Relaxed structures from a DFT study of the aqueous cleavage of the Si-Ge bond of Si(GeH3)3-GeH3 (a cluster model of SiGe) by HF2⁻; 3 further explicit waters

They can include metastable forms and fragments. Learned potentials proposed many of the starting structures.

The reactants' complex (2 F, 4 Ge, 19 H, 3 O and 1 Si atoms, charge -1, singlet), relaxed in B3LYP-D4 in a continuum of water:
29
pbc="F F F"
Ge 0.901 -0.211 2.598
Si -0.309 -1.553 1.03
Ge 0.021 -3.855 1.586
Ge 0.432 -1.184 -1.214
Ge -2.631 -1.015 1.196
F -0.276 2.395 -3.938
F -1.717 2.812 -2.215
O -0.624 2.567 0.177
O 2.041 2.076 -0.228
O 2.285 2.107 -3.024
H 0.788 -0.819 4.014
H 0.355 1.23 2.655
H 2.398 -0.145 2.225
H -0.467 -4.146 3.022
H -0.757 -4.773 0.618
H 1.516 -4.232 1.505
H -0.138 0.123 -1.792
H 1.972 -1.122 -1.282
H -0.038 -2.35 -2.112
H -2.859 0.484 0.901
H -3.168 -1.308 2.614
H -3.47 -1.832 0.188
H -1.059 2.638 -0.711
H -1.101 1.859 0.637
H 1.075 2.192 -0.045
H 2.252 1.186 0.091
H 2.198 2.079 -2.045
H 1.365 2.2 -3.352
H -0.985 2.597 -3.098

The products' complex (2 F, 4 Ge, 19 H, 3 O and 1 Si atoms, charge -1, singlet), relaxed in B3LYP-D4 in a continuum of water:
29
pbc="F F F"
Ge -0.678 0.553 1.667
Si -1.079 -1.259 0.148
Ge -0.711 -3.488 0.946
Ge -1.306 -0.946 -2.216
Ge -1.723 3.12 -1.344
F 0.827 -1.25 -0.195
F -2.805 -1.282 0.444
O 3.263 1.405 1.351
O 2.823 -1.387 1.695
O 2.151 0.902 -1.117
H -1.986 1.15 2.244
H 0.165 0.086 2.88
H 0.103 1.725 1.03
H -1.997 -4.203 1.43
H -0.089 -4.387 -0.152
H 0.285 -3.514 2.131
H -2.763 -0.682 -2.671
H -0.832 -2.213 -2.975
H -0.445 0.218 -2.757
H -1.831 4.186 -0.24
H -0.242 2.89 -1.688
H -2.464 3.61 -2.602
H 1.621 0.117 -0.844
H 3.055 -0.434 1.681
H -2.353 1.807 -0.857
H 2.863 1.324 0.45
H 1.491 1.564 -1.376
H 2.082 -1.442 1.056
H 2.574 1.832 1.882

An intermediate (2 F, 4 Ge, 19 H, 3 O and 1 Si atoms, charge -1, singlet), relaxed in B3LYP-D4 in a continuum of water:
29
pbc="F F F"
Ge -3.074 -1.415 0.365
Si -1.128 -0.336 -0.829
Ge 0.444 -1.676 0.379
Ge -1.714 1.822 0.023
Ge -1.869 -1.015 -3.004
F 0.358 0.481 -1.816
F 4.148 0.614 -0.26
O 2.134 1.836 -0.521
O 3.472 -0.101 2.304
O 1.42 1.741 2.083
H -4.481 -0.879 -0.063
H -3.122 -1.305 1.926
H -3.208 -2.956 0.122
H 0.079 -3.177 0.253
H 0.389 -1.35 1.892
H 1.919 -1.537 -0.064
H -0.832 2.998 -0.461
H -3.177 2.173 -0.346
H -1.653 1.819 1.571
H -2.121 0.209 -3.919
H -0.805 -1.883 -3.719
H -3.181 -1.839 -2.993
H 3.802 0.063 1.393
H 3.235 1.161 -0.415
H 1.459 1.314 -1.042
H 3.078 -0.986 2.263
H 2.091 1.042 2.276
H 0.559 1.307 2.19
H 1.777 1.876 0.408

An intermediate (2 F, 4 Ge, 19 H, 3 O and 1 Si atoms, charge -1, singlet), relaxed in B3LYP-D4 in a continuum of water:
29
pbc="F F F"
Ge 3.413 1.804 1.438
Si 2.242 -0.183 0.785
Ge 0.166 -0.551 1.923
Ge 2.217 -0.609 -1.573
Ge -0.095 2.463 -0.691
F 3.225 -1.416 1.368
F -3.998 -0.03 0.618
O -3.208 -2.681 0.447
O -1.757 -1.93 -1.789
O -2.785 0.542 -1.358
H 2.564 2.669 2.391
H 4.722 1.433 2.181
H 3.792 2.662 0.215
H -0.969 -0.858 0.932
H 0.291 -1.749 2.895
H -0.239 0.689 2.748
H 2.745 -2.035 -1.861
H 0.8 -0.497 -2.169
H 3.125 0.388 -2.324
H 0.989 2.877 -1.793
H 0.924 1.447 0.056
H 0.251 3.681 0.288
H -0.813 -1.908 -1.566
H -3.463 0.261 -0.238
H -3.58 -1.787 0.606
H -2.205 -2.308 -0.994
H -2.038 1.177 -1.16
H -2.343 -0.318 -1.603
H -3.974 -3.235 0.231
